Relaxed surfaces of RhBi2 (P31m)

Miller indices refer to the conventional cell with roughly a = 6.5 Å, c = 6.1 Å. A slab's termination, or an adsorbate's site, needn't be the most stable one. Unless it was free, the lattice is the bulk crystal's, which may come from another functional.

A (0001) slab (18 Bi and 9 Rh atoms), relaxed in PBEsol with the first 9 atoms held:
27
Lattice="6.5974 0 0 -3.2987 5.7135 0 0 0 29.8212" pbc="T T F"
Bi 2.556 0 13.113
Bi -1.278 2.214 13.113
Bi 2.021 3.5 13.113
Rh 4.917 0 14.646
Rh 0.84 1.455 14.646
Rh -2.459 4.258 14.646
Bi 3.299 1.905 15.885
Bi 0 3.809 15.885
Bi 0 0 16.708
Bi 2.558 0 7.229
Bi -1.279 2.215 7.229
Bi 2.02 3.498 7.229
Rh 4.936 0 8.741
Rh 0.831 1.439 8.741
Rh -2.468 4.274 8.741
Bi 3.299 1.905 9.953
Bi 0 3.809 9.953
Bi 0 0 10.823
Bi 2.556 0 19.018
Bi -1.278 2.214 19.018
Bi 2.021 3.5 19.018
Rh 4.927 0 20.55
Rh 0.835 1.446 20.55
Rh -2.464 4.267 20.55
Bi 3.299 1.905 21.731
Bi 0 3.809 21.731
Bi 0 0 22.622
